Relaxed point defects in MoSi2 (P6222)

Each is one defect in a periodic cell, named by the atoms that it adds and removes. Nearby atoms may have rearranged, and its site needn't be the most stable one. Unless it was free, the lattice is the bulk crystal's, which may come from another functional.

One interstitial H atom (HMo3Si6), relaxed in r2SCAN with the lattice free:
10
Lattice="4.6302 0.0163 -0.0098 2.301 -4.0121 -0.0134 0.0148 -0.0143 -6.6419" pbc="T T T"
Si 3.613 -3.306 -5.568
Si 3.747 -0.543 -5.616
Mo 1.281 -2.017 -5.542
H 2.688 -1.381 -4.437
Mo 4.82 -3.955 -3.343
Si 2.46 -2.783 -3.254
Si 4.798 -1.295 -3.292
Si 5.884 -3.256 -1.129
Mo 3.578 -1.911 -1.1
Si 1.269 -0.598 -1.103
